Relaxed structures from a DFT study of In on Hf's site near the interface of amorphous HfO2 on amorphous InGaZn4O7

They can include metastable forms and reference structures, such as a clean host or a free molecule. Learned potentials proposed many of the starting structures, and made any amorphous part.

A periodic cell (Ga11Hf39In12O157Zn44, charge +1), relaxed in HSE06:
263
Lattice="11 0 0 0 11 0 0 0 26.5684" pbc="T T T"
O 4.372 8.629 0.121
O 10.946 7.134 0.53
O 2.938 6.495 0.642
O 9.719 9.515 0.846
In 1.501 2.508 0.851
O 6.765 8.981 0.903
Zn 0.182 10.789 1.044
Zn 7.34 7.115 1.102
O 6.167 5.559 1.32
Zn 5.905 1.797 1.423
Zn 2.857 8.385 1.439
O 1.31 4.472 1.462
O 5.153 10.987 1.517
O 1.849 9.964 1.573
In 7.988 10.514 1.555
O 10.89 1.589 2.006
Zn 4.415 6.038 1.957
Zn 3.322 0.067 2.194
Zn 10.179 7.932 2.17
O 7.835 1.431 2.279
O 2.642 1.878 2.479
Zn 5.544 9.163 2.499
O 5.421 3.23 2.6
Ga 9.322 2.361 2.745
O 8.911 4.121 2.669
Zn 6.932 4.376 2.694
O 8.443 7.241 2.769
O 4.243 7.82 2.859
Zn 1.486 5.166 3.216
O 3.467 5.431 3.61
O 0.127 6.499 3.649
O 7.064 9.955 3.566
Zn 1 1.849 3.724
In 3.755 3.22 3.739
O 10.274 9.16 3.907
O 4.003 10.572 4.032
In 9.066 5.694 4.11
Zn 5.801 0.228 4.396
O 1.749 3.53 4.442
Zn 8.222 8.646 4.394
O 9.979 1.875 4.484
O 7.118 4.869 4.618
Ga 3.658 7.069 4.569
O 2.205 8.336 4.603
Zn 10.152 10.936 4.701
Ga 0.415 7.939 4.766
O 5.031 2.072 5.041
O 1.285 0.295 5.106
Ga 2.745 10.022 5.179
Zn 6.382 3.361 5.481
O 8.301 7.18 5.656
O 5.073 7.384 5.689
O 10.064 4.943 5.847
Zn 1.061 4.66 5.932
Zn 9.582 3.049 6.084
Zn 6.546 6.137 6.07
O 8.93 10.433 6.111
O 2.374 6.059 6.31
O 6.035 10.852 6.389
O 0.088 7.92 6.568
Ga 1.198 1.322 6.67
O 7.787 2.417 6.742
Zn 5.387 8.982 6.735
Zn 4.686 1.306 6.772
Ga 7.709 0.508 6.943
O 0.464 2.962 6.942
O 5.387 4.504 6.89
O 3.324 9.49 6.884
In 9.488 6.539 7.304
Zn 10.194 9.554 7.339
O 2.871 1.112 7.411
Zn 3.727 5.274 7.481
Zn 2.003 7.622 7.554
O 0.158 0.254 7.753
O 7.666 5.503 7.975
O 6.374 8.324 8.339
In 6.616 3.637 8.408
O 5.265 2.012 8.513
Ga 2.695 10.431 8.467
Zn 0.659 3.853 8.742
O 10.679 5.532 8.734
O 9.403 8.377 8.732
O 7.739 0.247 8.753
O 2.63 4.117 8.898
O 3.529 6.86 8.868
O 1.512 9.042 8.854
Zn 3.345 2.331 9.222
Zn 4.662 8.331 9.425
Ga 0.297 0.887 9.483
Zn 5.806 0.51 9.584
In 6.769 6.426 9.585
O 4.252 10.233 9.569
O 2.101 0.735 9.843
In 7.716 9.322 9.783
O 10.775 2.554 9.895
O 5.388 4.869 10.022
In 10.927 8.9 10.237
Zn 8.307 1.343 10.447
O 7.406 3.097 10.394
In 3.343 5.455 10.439
O 10.17 10.841 10.431
Ga 10.282 5.877 10.466
O 6.1 7.954 10.828
O 8.436 6.082 10.884
O 4.072 2.093 11.069
O 0.514 7.106 11.052
O 6.952 10.975 11.101
Zn 5.604 3.319 11.342
O 8.931 8.839 11.477
In 3.42 10.979 11.501
Zn 8.449 4.227 11.644
O 10.443 4.526 11.726
Zn 10.823 2.598 11.866
O 1.683 9.785 11.888
O 2.317 4.569 12.07
O 3.732 6.876 12.07
Zn 2.075 7.916 12.065
Zn 9.366 10.581 12.247
O 9.122 1.581 12.328
Zn 2.771 2.619 12.495
Zn 8.269 7.361 12.516
Ga 5.188 7.945 12.499
O 4.757 9.721 12.531
Zn 0.639 5.427 13.042
Zn 6.371 10.801 12.952
O 1.031 1.756 13.146
O 5.221 4.002 13.142
O 6.505 7.05 13.444
O 3.823 0.923 13.463
Zn 1.038 10.791 13.48
O 8.215 4.084 13.577
Zn 3.546 5.077 13.577
O 1.371 7.197 13.726
O 6.612 1.602 13.832
Ga 8.338 2.254 13.908
O 9.493 6.689 13.879
O 10.205 9.991 13.906
Zn 6.512 5.087 14.001
Zn 10.7 8.112 14.309
O 7.176 9.602 14.308
O 3.07 3.233 14.405
O 10.985 4.371 14.612
Zn 4.053 10.333 14.648
Hf 4.872 2.281 14.695
O 4.479 8.34 14.742
O 2.063 9.914 14.927
In 1.188 2.806 15.086
O 9.385 1.498 15.241
Hf 9.285 5.237 15.287
Hf 2.597 7.753 15.297
O 3.146 5.848 15.358
Hf 8.735 10.315 15.413
Hf 6.517 7.875 15.526
O 7.264 5.918 15.626
O 5.184 3.84 16.021
O 4.769 0.747 16.054
O 0.644 8 16.143
O 8.453 8.359 16.149
O 8.206 3.745 16.221
O 1.029 1.123 16.481
O 7.538 0.477 16.566
O 10.233 9.984 16.701
O 1.887 3.558 16.941
Hf 1.242 10.031 16.856
O 5.319 6.572 16.992
O 5.881 9.115 17.039
Hf 3.466 4.799 17.078
O 9.769 6.018 17.067
O 2.911 8.755 17.104
Hf 8.722 2.068 17.245
Hf 6.626 4.733 17.368
Hf 10.089 7.95 17.521
O 1.956 0.898 17.605
Hf 5.822 0.098 17.677
O 10.227 3.57 18.08
Hf 4.464 7.955 18.176
O 7.247 2.907 18.338
O 10.131 1.068 18.374
O 2.97 6.285 18.372
Hf 0.829 2.497 18.5
O 4.883 4.307 18.49
O 7.67 5.903 18.741
O 0.51 9.248 18.65
O 4.641 9.944 18.946
O 7.44 0.338 19.027
O 8.8 8.693 18.951
O 5.058 1.545 19.209
Hf 9.524 5.173 19.224
O 0.129 6.685 19.197
O 2.23 3.832 19.381
Hf 9.272 10.665 19.613
O 5.596 7.474 19.831
Hf 4.161 3.326 20.099
Hf 1.761 5.721 20.113
Hf 7.164 2.055 20.335
Hf 7.629 7.723 20.298
O 8.606 3.674 20.398
O 0.57 2.059 20.485
Hf 1.124 8.947 20.498
O 2.345 10.531 20.469
Hf 4.356 0.046 20.567
O 2.67 7.627 20.682
O 10.874 4.704 20.794
O 8.914 1.169 20.886
O 8.921 6.435 20.968
O 10.809 10.422 21.045
O 5.866 3.472 21.129
O 3.348 1.757 21.191
O 3.556 5.086 21.216
O 8.29 9.556 21.286
O 6.134 0.573 21.45
Hf 9.956 2.787 21.598
Hf 4.662 7.384 21.678
Hf 1.57 0.884 21.847
O 4.672 9.48 21.863
O 10.928 8.011 22.04
O 6.667 8.019 22.158
O 1.36 5.944 22.322
Hf 10.164 5.928 22.505
O 7.824 2.581 22.689
O 5.741 5.921 22.652
Hf 6.545 10.068 22.723
Hf 9.841 9.888 22.84
O 1.683 3.222 22.921
O 1.636 9.733 22.884
O 10.824 1.203 22.959
Hf 6.506 4.103 23.003
Hf 2.89 4.676 23.14
O 10.262 3.972 23.236
O 3.542 7.29 23.359
Hf 1.512 7.729 23.439
O 8.241 5.509 23.467
O 4.576 3.522 23.641
O 8.249 10.904 23.563
O 2.409 0.999 23.748
O 8.815 8.289 23.771
Hf 7.079 7.112 24.1
O 5.7 0.628 24.238
Hf 0.48 2.509 24.519
O 10.936 6.751 24.458
O 6.028 8.925 24.496
Hf 7.727 1.525 24.66
O 10.799 9.669 24.678
Hf 4.051 1.905 24.862
Zn 9.091 4.17 24.928
O 2.423 5.691 24.85
Hf 1.838 10.463 24.929
O 7.144 3.588 24.989
O 9.509 2.115 25.133
O 2.149 8.457 25.234
O 5.578 6.145 25.256
Hf 3.88 7.178 25.463
O 2.352 2.933 25.567
Hf 9.841 8.122 25.633
O 3.634 0.045 25.761
O 10.94 4.14 25.751
O 8.184 7.03 25.9
O 0.819 0.879 26.019
Hf 5.53 10.2 26.076
O 7.255 0.405 26.313
Zn 5.877 4.423 26.278
O 5.069 2.627 26.394
Hf 1.079 5.645 26.415

A periodic cell (Ga11Hf39In12O157Zn44, charge -1), relaxed in HSE06:
263
Lattice="11 0 0 0 11 0 0 0 26.5684" pbc="T T T"
O 4.389 8.608 0.134
O 10.947 7.107 0.546
O 2.942 6.48 0.659
In 1.462 2.508 0.836
O 6.773 8.951 0.909
O 9.715 9.488 0.874
Zn 0.16 10.777 1.043
Zn 7.344 7.085 1.098
O 6.165 5.533 1.318
Zn 5.91 1.772 1.409
Zn 2.86 8.364 1.445
O 1.284 4.468 1.456
O 1.86 9.958 1.5
O 5.16 10.962 1.503
In 7.983 10.49 1.567
O 10.867 1.576 2.016
Zn 4.424 6.034 1.97
Zn 3.321 0.066 2.153
Zn 10.165 7.913 2.175
O 7.829 1.415 2.28
O 2.627 1.869 2.457
Zn 5.531 9.137 2.489
O 5.414 3.201 2.587
O 8.893 4.109 2.689
Zn 6.913 4.358 2.704
Ga 9.304 2.35 2.762
O 8.431 7.231 2.778
O 4.227 7.804 2.885
Zn 1.483 5.171 3.195
O 3.464 5.407 3.599
O 7.04 9.947 3.567
Zn 0.991 1.843 3.707
In 3.744 3.203 3.722
O 0.118 6.498 3.658
O 10.256 9.166 3.916
O 3.972 10.593 4.011
In 9.041 5.698 4.121
Zn 5.771 0.204 4.41
O 1.732 3.524 4.419
Zn 8.21 8.674 4.425
O 9.961 1.876 4.499
O 7.088 4.879 4.623
Ga 3.604 7.03 4.616
O 2.183 8.357 4.578
Zn 10.137 10.939 4.727
Ga 0.401 7.948 4.769
O 5.018 2.077 5.039
O 1.268 0.305 5.087
Ga 2.729 10.033 5.168
Zn 6.37 3.364 5.499
O 8.281 7.192 5.66
O 5.04 7.384 5.71
Zn 1.045 4.688 5.888
O 10.04 4.96 5.854
Zn 9.566 3.059 6.097
Zn 6.521 6.15 6.083
O 8.883 10.413 6.102
O 2.383 6.095 6.205
O 5.991 10.843 6.395
Ga 1.189 1.355 6.639
O 0.085 7.941 6.573
O 7.768 2.419 6.728
Zn 4.678 1.326 6.779
Zn 5.303 8.959 6.831
Ga 7.67 0.507 6.938
O 0.475 3.004 6.909
O 5.351 4.508 6.885
O 3.272 9.503 6.885
In 9.456 6.581 7.317
O 2.854 1.125 7.383
Zn 10.183 9.58 7.36
Zn 3.712 5.343 7.457
Zn 2.001 7.696 7.541
O 0.084 0.328 7.69
O 7.616 5.556 7.975
In 6.559 3.698 8.44
O 6.266 8.352 8.425
O 5.228 2.047 8.517
Ga 2.67 10.478 8.483
O 7.674 0.273 8.743
Zn 0.632 3.911 8.705
O 10.672 5.594 8.716
O 9.362 8.412 8.729
O 3.481 6.91 8.758
O 1.434 9.134 8.83
O 2.595 4.177 8.896
Zn 3.312 2.392 9.225
Ga 0.241 0.957 9.425
Zn 5.732 0.542 9.616
In 6.748 6.513 9.606
O 4.176 10.266 9.63
Zn 4.562 8.33 9.689
O 2.042 0.821 9.803
O 10.663 2.622 9.787
In 7.689 9.374 9.823
O 5.354 4.957 10.026
In 10.9 8.98 10.267
Zn 8.261 1.389 10.414
O 7.363 3.163 10.399
In 3.297 5.573 10.407
O 10.094 10.921 10.353
Ga 10.289 5.957 10.453
O 8.447 6.134 10.862
O 6.233 8.054 10.928
O 0.525 7.174 11.021
O 6.915 0.036 11.09
O 4.046 2.16 11.061
Zn 5.56 3.398 11.367
O 8.977 8.905 11.478
In 3.303 0.055 11.554
Zn 8.459 4.294 11.625
O 3.74 7.34 11.568
O 10.476 4.593 11.692
Zn 10.777 2.654 11.756
O 1.552 9.915 11.936
O 2.429 4.759 12.131
Zn 2.028 8.061 12.101
Zn 9.461 10.668 12.232
O 9.082 1.64 12.274
Zn 2.74 2.737 12.454
Zn 8.269 7.431 12.513
Ga 5.168 8.03 12.583
O 4.732 9.82 12.576
O 1.042 1.869 12.909
Zn 6.38 10.84 12.939
Zn 0.648 5.456 13.057
O 5.188 4.051 13.175
O 6.517 7.037 13.411
O 3.74 0.968 13.467
O 8.22 4.129 13.55
O 1.435 7.18 13.707
Zn 1.037 10.954 13.712
O 6.542 1.652 13.78
Ga 8.267 2.299 13.841
Zn 3.518 5.013 13.784
O 9.505 6.723 13.88
O 10.182 9.996 13.877
Zn 6.532 5.108 13.977
Zn 10.749 8.146 14.269
O 7.147 9.604 14.275
O 3.007 3.224 14.416
O 10.979 4.405 14.624
O 4.498 8.18 14.623
Zn 4.074 10.297 14.586
Hf 4.8 2.25 14.7
O 2.208 9.75 14.884
In 1.087 2.738 15.035
O 9.248 1.523 15.172
Hf 9.313 5.297 15.329
Hf 2.556 7.758 15.391
Hf 8.722 10.346 15.363
O 3.098 5.809 15.491
Hf 6.502 7.852 15.507
O 0.923 0.818 15.555
O 7.272 5.915 15.616
O 4.764 0.707 16.032
O 5.127 3.804 16.049
O 0.613 7.975 16.105
O 8.437 8.368 16.119
O 8.225 3.799 16.235
O 7.529 0.464 16.572
O 10.206 10.017 16.633
Hf 1.276 10.315 16.829
O 1.863 3.377 16.921
O 5.385 6.572 17.016
O 5.822 9.111 16.964
Hf 3.401 4.655 17.142
O 9.818 6.051 17.141
Hf 8.743 2.087 17.197
O 2.887 8.746 17.18
Hf 6.606 4.719 17.365
Hf 10.072 8.06 17.437
Hf 5.838 0.067 17.664
O 1.916 0.708 18.066
O 10.245 3.522 18.072
Hf 4.462 7.922 18.176
O 10.133 1.048 18.299
O 7.244 2.84 18.311
O 2.998 6.221 18.382
Hf 0.917 2.33 18.512
O 4.896 4.248 18.517
O 0.307 9.387 18.63
O 7.679 5.811 18.759
O 8.745 8.649 18.924
O 7.469 0.245 19.029
O 4.731 9.865 18.966
O 5.086 1.477 19.221
Hf 9.553 5.099 19.191
O 2.313 3.78 19.324
O 0.322 6.851 19.372
Hf 9.354 10.601 19.549
O 5.624 7.416 19.835
Hf 4.188 3.218 20.103
Hf 1.853 5.666 20.121
Hf 7.197 1.96 20.295
Hf 7.654 7.665 20.289
O 8.636 3.613 20.373
Hf 1.048 8.746 20.354
O 0.615 1.981 20.525
O 2.385 10.293 20.555
Hf 4.348 10.945 20.56
O 10.924 4.663 20.745
O 2.731 7.566 20.682
O 8.968 1.099 20.842
O 8.977 6.387 20.941
O 10.863 10.315 21.044
O 5.903 3.383 21.122
O 3.331 1.639 21.19
O 3.61 5.023 21.217
O 8.342 9.492 21.293
O 6.15 0.498 21.436
Hf 9.995 2.715 21.565
Hf 4.687 7.343 21.668
Hf 1.571 0.695 21.822
O 4.707 9.415 21.891
O 10.951 7.966 22.067
O 6.703 7.958 22.159
O 1.401 5.913 22.328
Hf 10.224 5.87 22.461
O 7.869 2.512 22.684
O 5.761 5.862 22.667
Hf 6.589 10.014 22.706
Hf 9.873 9.837 22.834
O 10.84 1.14 22.94
O 1.759 3.262 22.978
Hf 6.553 4.041 22.971
O 1.628 9.714 23.001
O 10.309 3.916 23.195
Hf 2.979 4.683 23.156
O 8.286 5.464 23.444
O 3.57 7.239 23.369
Hf 1.545 7.702 23.44
O 4.633 3.468 23.636
O 8.277 10.856 23.563
O 2.349 0.985 23.777
O 8.834 8.242 23.782
Hf 7.106 7.054 24.091
O 5.728 0.578 24.236
Hf 0.549 2.458 24.472
O 10.976 6.713 24.479
O 6.055 8.87 24.5
Hf 7.764 1.484 24.645
O 10.776 9.654 24.73
Hf 4.057 1.866 24.845
Zn 9.142 4.113 24.887
O 2.476 5.652 24.882
O 7.179 3.554 24.97
Hf 1.831 10.421 24.985
O 9.546 2.082 25.105
O 5.594 6.111 25.267
O 2.154 8.403 25.26
Hf 3.903 7.153 25.476
O 2.399 2.882 25.593
Hf 9.852 8.081 25.631
O 3.661 0.004 25.739
O 10.993 4.092 25.731
O 8.194 6.982 25.906
O 0.817 0.867 26.045
Hf 5.558 10.168 26.053
O 7.281 0.368 26.311
Zn 5.899 4.385 26.256
O 5.101 2.586 26.369
Hf 1.086 5.635 26.393

A periodic cell (Ga11Hf39In12O157Zn44, charge -1), relaxed in HSE06:
263
Lattice="11 0 0 0 11 0 0 0 26.5684" pbc="T T T"
O 4.383 8.617 0.126
O 2.938 6.485 0.643
O 10.949 7.107 0.552
In 1.461 2.515 0.822
O 6.772 8.962 0.896
O 9.708 9.492 0.891
Zn 0.154 10.784 1.036
Zn 7.332 7.093 1.093
O 6.156 5.539 1.323
Zn 5.904 1.778 1.386
O 1.288 4.474 1.445
Zn 2.84 8.374 1.407
O 1.84 9.96 1.537
O 5.147 10.97 1.507
In 7.977 10.504 1.557
Zn 4.408 6.04 1.949
O 10.864 1.584 2.015
Zn 3.31 0.071 2.154
Zn 10.166 7.92 2.172
O 7.82 1.417 2.302
O 2.619 1.879 2.455
Zn 5.527 9.152 2.465
O 5.419 3.196 2.593
O 8.893 4.113 2.684
Zn 6.913 4.362 2.694
Ga 9.302 2.353 2.758
O 8.428 7.232 2.775
O 4.225 7.818 2.861
Zn 1.477 5.171 3.188
O 3.458 5.426 3.603
O 7.035 9.945 3.562
Zn 0.989 1.852 3.705
In 3.74 3.212 3.712
O 0.117 6.496 3.661
O 10.257 9.162 3.917
O 3.971 10.599 4.016
In 9.045 5.696 4.114
Zn 5.775 0.227 4.379
O 1.733 3.534 4.427
Zn 8.204 8.653 4.39
O 9.964 1.881 4.498
O 7.092 4.881 4.616
Ga 3.635 7.067 4.57
O 2.188 8.349 4.593
Zn 10.138 10.94 4.707
Ga 0.401 7.944 4.769
O 5.009 2.083 5.036
O 1.263 0.305 5.094
Ga 2.726 10.035 5.167
Zn 6.359 3.371 5.48
O 8.282 7.192 5.656
O 5.051 7.394 5.693
Zn 1.047 4.683 5.907
O 10.043 4.959 5.851
Zn 9.566 3.064 6.089
Zn 6.527 6.151 6.076
O 8.904 10.437 6.105
O 2.365 6.086 6.283
O 6.01 10.862 6.376
Ga 1.179 1.348 6.649
O 0.077 7.939 6.571
O 7.766 2.433 6.728
Zn 4.67 1.321 6.767
Zn 5.353 8.991 6.753
Ga 7.685 0.522 6.929
O 0.461 2.994 6.925
O 5.356 4.519 6.879
O 3.296 9.502 6.875
In 9.464 6.571 7.31
Zn 10.184 9.581 7.349
O 2.85 1.126 7.385
Zn 3.708 5.311 7.48
Zn 1.998 7.668 7.548
O 0.112 0.306 7.726
O 7.629 5.543 7.967
In 6.573 3.677 8.415
O 6.34 8.357 8.353
O 5.236 2.035 8.507
Ga 2.676 10.466 8.464
O 7.71 0.276 8.736
Zn 0.647 3.891 8.726
O 10.657 5.561 8.725
O 9.38 8.404 8.725
O 3.505 6.912 8.849
O 1.467 9.099 8.832
O 2.615 4.157 8.885
Zn 3.326 2.371 9.225
Ga 0.271 0.931 9.462
Zn 4.647 8.366 9.489
Zn 5.773 0.536 9.59
In 6.752 6.467 9.598
O 4.218 10.268 9.564
O 2.076 0.787 9.817
In 7.696 9.354 9.795
O 10.743 2.6 9.861
O 5.359 4.909 9.991
In 10.905 8.941 10.251
Zn 8.274 1.39 10.411
O 7.377 3.152 10.38
In 3.319 5.514 10.435
O 10.139 10.877 10.389
Ga 10.28 5.918 10.463
O 8.432 6.129 10.869
O 6.105 7.989 10.857
O 0.528 7.143 11.011
O 6.941 0.009 11.079
O 4.049 2.139 11.071
Zn 5.583 3.373 11.354
In 3.373 0.039 11.523
O 8.929 8.874 11.47
Zn 8.431 4.287 11.646
O 10.434 4.575 11.723
Zn 10.802 2.648 11.841
O 1.647 9.852 11.898
O 3.73 6.961 12.002
O 2.3 4.648 12.057
Zn 2.08 7.991 12.054
Zn 9.372 10.64 12.224
O 9.088 1.639 12.256
Zn 2.729 2.699 12.476
Zn 8.253 7.405 12.534
O 4.752 9.779 12.465
Ga 5.159 8.002 12.569
Zn 6.353 10.819 12.937
O 1.025 1.807 13.068
O 5.187 4.089 13.114
Zn 0.612 5.505 13.066
O 3.764 0.943 13.483
O 6.495 7.071 13.46
O 8.188 4.132 13.564
Zn 3.514 5.153 13.589
Zn 1.038 10.868 13.553
O 6.526 1.662 13.716
O 1.388 7.277 13.69
Ga 8.254 2.299 13.818
O 10.212 10.029 13.846
O 9.511 6.722 13.858
Zn 6.492 5.094 14.066
Zn 10.709 8.169 14.297
O 7.184 9.637 14.276
O 3.05 3.293 14.371
O 0.002 4.439 14.632
Hf 4.831 2.312 14.669
O 4.469 8.408 14.69
Zn 4.05 10.386 14.71
O 2.056 10.048 15.033
O 9.225 1.481 15.116
In 1.172 2.829 15.101
Hf 9.332 5.327 15.348
O 3.153 5.957 15.345
Hf 2.524 7.87 15.358
Hf 8.754 10.355 15.382
Hf 6.524 7.893 15.529
O 7.306 5.947 15.651
O 5.257 3.898 15.937
O 4.817 0.806 16.051
O 0.612 7.858 16.087
O 8.467 8.377 16.127
O 8.299 3.8 16.221
O 0.659 1.365 16.384
O 10.301 10.004 16.582
O 7.623 0.436 16.658
O 2.071 3.553 16.936
Hf 3.555 4.859 17.026
O 5.334 6.592 16.972
O 5.873 9.139 16.998
Hf 1.299 10.461 17.009
Hf 8.887 2.086 17.17
O 9.814 6.056 17.168
O 2.885 8.812 17.159
Hf 6.687 4.675 17.377
Hf 10.138 8.063 17.453
Hf 5.88 0.11 17.7
O 10.297 3.524 18.08
Hf 4.464 7.975 18.162
O 2.135 0.683 18.31
O 7.322 2.796 18.269
O 10.101 0.999 18.408
Hf 1.018 2.328 18.377
O 3.029 6.272 18.382
O 4.933 4.243 18.451
O 0.404 9.376 18.614
O 7.681 5.807 18.758
O 8.793 8.645 18.943
O 4.713 9.909 18.948
O 7.404 0.2 19.126
O 5.117 1.514 19.229
Hf 9.577 5.108 19.19
O 0.308 6.85 19.348
O 2.277 3.771 19.405
Hf 9.296 10.61 19.617
O 5.621 7.441 19.817
Hf 4.175 3.235 20.056
Hf 1.846 5.659 20.115
Hf 7.183 1.979 20.315
Hf 7.654 7.671 20.285
O 8.643 3.614 20.363
Hf 1.05 8.751 20.387
O 0.605 1.977 20.476
O 2.393 10.274 20.636
Hf 4.34 10.968 20.56
O 2.709 7.568 20.709
O 10.919 4.686 20.751
O 8.931 1.108 20.906
O 8.963 6.384 20.94
O 10.844 10.309 21.049
O 5.888 3.422 21.102
O 3.338 1.665 21.177
O 3.618 5.053 21.212
O 8.321 9.491 21.321
O 6.119 0.526 21.472
Hf 10.029 2.717 21.521
Hf 4.68 7.336 21.658
Hf 1.563 0.742 21.79
O 4.721 9.414 21.864
O 10.938 7.944 22.07
O 6.701 7.944 22.155
O 1.397 5.899 22.33
Hf 10.207 5.867 22.459
O 7.808 2.511 22.695
O 5.739 5.871 22.686
Hf 6.589 10.009 22.693
O 10.838 1.147 22.933
O 1.739 3.238 22.943
Hf 9.889 9.84 22.862
Hf 6.522 4.044 22.973
O 1.538 9.701 23.02
Hf 2.958 4.663 23.136
O 10.295 3.905 23.181
O 8.276 5.465 23.446
O 3.575 7.288 23.37
Hf 1.543 7.686 23.441
O 4.613 3.461 23.63
O 8.272 10.85 23.576
O 2.356 0.971 23.761
O 8.84 8.237 23.789
Hf 7.101 7.057 24.09
O 5.71 0.582 24.257
Hf 0.522 2.467 24.46
O 10.976 6.713 24.491
O 6.054 8.879 24.496
Hf 7.748 1.494 24.628
Hf 4.038 1.861 24.84
O 10.738 9.686 24.78
Zn 9.121 4.119 24.878
O 2.473 5.667 24.854
O 7.16 3.562 24.98
Hf 1.807 10.425 24.973
O 9.53 2.089 25.101
O 5.591 6.122 25.277
O 2.135 8.409 25.266
Hf 3.904 7.165 25.46
O 2.374 2.9 25.565
Hf 9.846 8.079 25.64
O 10.975 4.105 25.722
O 3.638 0.008 25.75
O 8.188 6.983 25.911
O 0.81 0.879 26.046
Hf 5.547 10.183 26.042
O 7.255 0.403 26.326
Zn 5.882 4.39 26.256
O 5.058 2.605 26.377
Hf 1.081 5.641 26.372
